Relaxed surfaces of LaCd2Cu9 (P63/mmc)

Miller indices refer to the conventional cell with roughly a = 5.1 Å, c = 16.2 Å. A slab's termination, or an adsorbate's site, needn't be the most stable one. Unless it was free, the lattice is the bulk crystal's, which may come from another functional.

A (11-20) slab (20 Cd, 90 Cu and 10 La atoms), relaxed in r2SCAN:
120
Lattice="8.7515 0 0 0 16.0496 0 0 0 28.2872" pbc="T T F"
Cu 0.808 1.907 8.058
Cu 0.808 6.118 8.058
Cu 7.944 9.932 8.058
Cu 7.944 14.143 8.058
Cu 8.619 4.012 8.875
Cu 0.133 12.037 8.875
La 2.929 4.012 8.966
La 5.822 12.037 8.966
Cd 2.878 0.45 9.154
Cu 7.285 1.959 9.179
Cu 5.96 4.012 9.157
Cu 7.285 6.066 9.179
Cd 2.878 7.574 9.154
Cd 5.874 8.475 9.154
Cu 1.466 9.983 9.179
Cu 2.791 12.037 9.157
Cu 1.466 14.091 9.179
Cd 5.874 15.599 9.154
Cu 0 0 9.301
Cu 0 8.025 9.301
Cu 5.065 1.96 10.246
Cu 5.065 6.064 10.246
Cu 3.686 9.985 10.246
Cu 3.686 14.089 10.246
Cu 0.736 2.052 10.41
Cu 0.736 5.972 10.41
Cu 8.015 10.077 10.41
Cu 8.015 13.997 10.41
Cu 4.362 4.012 11.514
Cu 4.39 12.037 11.514
Cu 4.376 0 11.623
Cu 2.929 1.98 11.601
Cu 1.543 4.012 11.618
La 7.309 4.012 11.608
Cu 2.929 6.045 11.601
Cu 4.376 8.025 11.623
Cu 5.822 10.005 11.601
La 1.442 12.037 11.608
Cu 7.209 12.037 11.618
Cu 5.822 14.07 11.601
Cd 7.297 0.539 11.694
Cd 7.297 7.486 11.694
Cd 1.455 8.563 11.694
Cd 1.455 15.511 11.694
Cu 0.766 1.979 12.881
Cu 5.124 1.989 12.865
Cu 0.766 6.046 12.881
Cu 5.124 6.036 12.865
Cu 3.628 10.014 12.865
Cu 7.985 10.004 12.881
Cu 3.628 14.06 12.865
Cu 7.985 14.07 12.881
Cu 0 0 14.144
Cd 2.942 0.54 14.144
Cu 7.299 1.987 14.144
Cu 0.039 4.012 14.144
La 2.981 4.012 14.144
Cu 5.866 4.012 14.144
Cu 7.299 6.038 14.144
Cd 2.942 7.485 14.144
Cu 0 8.025 14.144
Cd 5.81 8.565 14.144
Cu 1.452 10.012 14.144
Cu 2.885 12.037 14.144
La 5.771 12.037 14.144
Cu 8.712 12.037 14.144
Cu 1.452 14.063 14.144
Cd 5.81 15.51 14.144
Cu 0.766 1.979 15.406
Cu 5.124 1.989 15.422
Cu 0.766 6.046 15.406
Cu 5.124 6.036 15.422
Cu 3.628 10.014 15.422
Cu 7.985 10.004 15.406
Cu 3.628 14.06 15.422
Cu 7.985 14.07 15.406
Cd 7.297 0.539 16.593
Cd 7.297 7.486 16.593
Cd 1.455 8.563 16.593
Cd 1.455 15.511 16.593
Cu 4.376 0 16.664
Cu 2.929 1.98 16.686
Cu 1.543 4.012 16.67
La 7.309 4.012 16.679
Cu 2.929 6.045 16.686
Cu 4.376 8.025 16.664
Cu 5.822 10.005 16.686
La 1.442 12.037 16.679
Cu 7.209 12.037 16.67
Cu 5.822 14.07 16.686
Cu 4.362 4.012 16.773
Cu 4.39 12.037 16.773
Cu 0.736 2.052 17.877
Cu 0.736 5.972 17.877
Cu 8.015 10.077 17.877
Cu 8.015 13.997 17.877
Cu 5.065 1.96 18.041
Cu 5.065 6.064 18.041
Cu 3.686 9.985 18.041
Cu 3.686 14.089 18.041
Cu 0 0 18.986
Cu 0 8.025 18.986
Cd 2.878 0.45 19.133
Cu 7.285 1.959 19.108
Cu 5.96 4.012 19.131
Cu 7.285 6.066 19.108
Cd 2.878 7.574 19.133
Cd 5.874 8.475 19.133
Cu 1.466 9.983 19.108
Cu 2.791 12.037 19.131
Cu 1.466 14.091 19.108
Cd 5.874 15.599 19.133
La 2.929 4.012 19.321
La 5.822 12.037 19.321
Cu 8.619 4.012 19.412
Cu 0.133 12.037 19.412
Cu 0.808 1.907 20.229
Cu 0.808 6.118 20.229
Cu 7.944 9.932 20.229
Cu 7.944 14.143 20.229

A (20-21) slab (20 Cd, 90 Cu and 10 La atoms), relaxed in r2SCAN with the first 48 atoms held:
120
Lattice="5.0527 0 0 2.5263 32.3961 0 0 0 27.6732" pbc="T T F"
Cd 5.053 15.631 11.794
Cu 2.526 27.238 11.905
Cu 1.271 0.869 11.986
Cu 3.782 0.869 11.986
Cu 2.526 17.065 11.999
Cd 2.526 7.483 12.156
Cu 5.053 8.919 12.342
La 5.053 19.09 12.266
Cu 3.797 25.116 12.356
Cu 6.308 25.116 12.356
Cu 2.526 31.214 12.446
Cu 1.271 4.916 12.537
Cu 3.782 4.916 12.537
La 2.526 10.942 12.627
Cu 2.526 21.113 12.551
Cd 5.053 22.549 12.737
Cu 5.053 12.967 12.894
Cu 3.797 29.163 12.907
Cu 6.308 29.163 12.907
Cu 5.053 2.794 12.988
Cd 2.526 14.401 13.099
Cu 5.053 27.041 13.35
Cu 5.053 6.769 13.53
Cu 2.526 18.893 13.711
Cd 5.053 31.534 13.962
Cu 5.053 10.745 14.072
Cu 5.053 0.572 14.167
Cu 3.782 16.772 14.153
Cu 6.324 16.772 14.153
Cd 2.526 23.385 14.323
La 2.526 2.597 14.434
Cu 1.271 8.622 14.524
Cu 3.782 8.622 14.524
Cu 5.053 24.822 14.51
Cu 5.053 14.72 14.614
Cu 5.053 4.619 14.718
Cu 3.782 20.819 14.705
Cu 6.324 20.819 14.705
La 2.526 26.844 14.795
Cd 2.526 6.055 14.905
Cu 1.271 12.669 15.075
Cu 3.782 12.669 15.075
Cu 5.053 28.869 15.062
Cu 5.053 18.696 15.156
Cd 2.526 30.303 15.266
Cu 2.526 10.548 15.518
Cu 5.053 22.672 15.698
Cu 5.053 2.4 15.879
Cd 5.053 7.98 7.984
Cu 2.526 9.464 8.116
La 5.053 11.524 8.209
Cu 1.233 5.489 8.347
Cu 3.82 5.489 8.347
Cu 2.526 13.552 8.648
Cu 2.526 3.375 8.676
Cd 5.053 14.991 8.878
Cu 2.526 7.348 9.263
Cu 5.053 19.458 9.5
Cu 2.526 11.343 9.667
Cu 2.526 1.135 9.84
Cd 2.526 32.04 9.774
Cu 3.827 17.335 9.881
Cu 6.278 17.335 9.881
La 5.053 3.11 10.009
Cd 5.053 23.926 10.081
Cu 1.251 9.234 10.219
Cu 3.802 9.234 10.219
Cu 2.526 15.309 10.304
Cu 2.526 25.399 10.268
Cu 2.526 5.18 10.417
Cu 3.826 21.405 10.425
Cu 6.28 21.405 10.425
La 5.053 27.456 10.42
Cu 2.526 19.327 10.462
Cd 5.053 6.6 10.672
Cu 1.256 13.229 10.752
Cu 3.797 13.229 10.752
Cu 2.526 29.456 10.771
Cd 5.053 30.86 10.891
Cu 5.053 11.152 11.113
Cu 2.526 23.247 11.352
Cu 2.526 2.975 11.55
Cd 2.526 15.065 16.042
Cu 1.253 0.311 16.306
Cu 3.8 0.311 16.306
Cu 5.053 16.478 16.295
Cd 5.053 6.921 16.407
Cu 3.757 24.531 16.629
Cu 6.348 24.531 16.629
Cu 5.053 26.608 16.583
Cu 2.526 8.389 16.704
La 2.526 18.556 16.676
Cu 1.254 4.296 16.841
Cu 3.799 4.296 16.841
Cu 5.053 30.622 16.768
Cu 5.053 20.509 16.876
La 5.053 10.322 17.019
Cd 2.526 22.042 16.975
Cu 2.526 12.314 17.195
Cu 3.755 28.596 17.183
Cu 6.351 28.596 17.183
Cu 2.526 2.19 17.389
Cd 5.053 13.824 17.491
Cu 2.526 26.475 17.56
Cu 2.526 6.2 17.795
Cu 5.053 18.301 17.99
Cd 2.526 30.932 18.185
Cu 1.272 16.188 18.344
Cu 3.781 16.188 18.344
Cu 5.053 32.376 18.412
Cu 2.526 14.161 18.721
La 5.053 1.994 18.821
Cu 1.221 8.011 18.796
Cu 3.831 8.011 18.796
Cu 2.526 10.075 18.845
Cu 2.526 4.074 18.941
Cd 5.053 5.516 19.082
Cu 1.228 12.096 19.259
Cu 3.825 12.096 19.259
Cu 5.053 9.974 19.757

A (10-15) slab (16 Cd, 72 Cu and 8 La atoms), relaxed in r2SCAN with the first 38 atoms held:
96
Lattice="5.0527 0 0 2.5263 27.1342 0 0 0 26.0662" pbc="T T F"
Cu 2.526 1.218 11.129
Cd 5.053 13.889 11.139
Cd 2.526 15.682 11.118
Cu 1.255 11.264 11.268
Cu 3.797 11.264 11.268
La 5.053 21.275 11.344
Cd 2.526 26.868 11.571
Cu 3.797 24.251 11.694
Cu 6.308 24.251 11.694
Cu 2.526 3.567 11.849
Cu 5.053 7.12 11.776
Cu 2.526 20.099 12.207
Cu 5.053 16.532 12.291
Cu 2.526 13.021 12.423
Cu 2.526 5.944 12.638
Cu 5.053 9.511 12.554
Cu 2.526 22.476 12.996
Cu 5.053 18.923 13.07
Cu 1.255 1.792 13.151
Cu 3.797 1.792 13.151
Cd 5.053 26.309 13.275
La 5.053 4.768 13.501
Cu 3.797 14.778 13.577
Cu 6.308 14.778 13.577
Cd 2.526 10.361 13.728
Cd 5.053 12.154 13.706
Cu 2.526 24.824 13.717
Cu 1.271 7.736 13.856
Cu 3.782 7.736 13.856
La 2.526 17.747 13.933
Cd 5.053 23.34 14.159
Cu 3.782 20.723 14.283
Cu 6.324 20.723 14.283
Cu 5.053 0.039 14.437
Cu 2.526 3.592 14.364
Cu 5.053 16.571 14.795
Cu 2.526 13.003 14.879
Cu 5.053 9.493 15.011
Cu 5.053 2.334 8.112
Cu 1.307 8.756 8.132
Cu 3.746 8.756 8.132
Cd 2.526 6.211 8.258
La 5.053 11.989 8.388
Cu 5.053 4.657 8.589
Cu 3.829 21.747 8.553
Cu 6.276 21.747 8.553
Cd 2.526 17.331 8.654
Cd 5.053 19.232 8.661
Cd 2.526 3.183 8.762
Cu 3.777 14.786 8.805
Cu 6.328 14.786 8.805
La 2.526 24.96 8.785
Cu 1.265 0.591 9.156
Cu 3.787 0.591 9.156
Cu 5.053 7.024 9.248
Cu 2.526 10.63 9.155
Cu 2.526 19.987 9.65
Cu 5.053 23.612 9.6
Cu 5.053 16.629 9.69
Cu 2.526 12.978 9.903
Cu 5.053 9.528 10.016
Cu 2.526 22.506 10.449
Cu 5.053 25.963 10.359
Cu 1.258 5.284 10.59
Cu 3.795 5.284 10.59
Cd 5.053 2.702 10.775
La 2.526 8.328 10.911
Cu 3.774 18.278 11.028
Cu 6.331 18.278 11.028
Cu 2.526 5.983 15.105
Cu 5.053 2.476 15.176
Cu 5.053 19.024 15.618
Cu 2.526 15.401 15.685
Cu 3.77 25.421 15.746
Cu 6.335 25.421 15.746
La 2.526 1.224 16.11
Cu 1.277 11.215 16.128
Cu 3.776 11.215 16.128
Cd 2.526 22.828 16.059
Cu 5.053 21.39 16.265
Cu 1.243 4.269 16.439
Cu 3.81 4.269 16.439
Cd 5.053 6.833 16.43
Cd 2.526 8.687 16.417
La 5.053 14.199 16.521
Cd 2.526 19.843 16.63
Cu 3.739 17.296 16.705
Cu 6.366 17.296 16.705
Cu 5.053 23.681 16.845
Cu 2.526 27.006 17.169
Cu 2.526 6.172 17.417
Cu 5.053 9.433 17.353
Cu 5.053 2.335 17.531
Cu 2.526 12.67 17.552
Cu 5.053 25.979 17.726
Cu 5.053 11.802 18.11
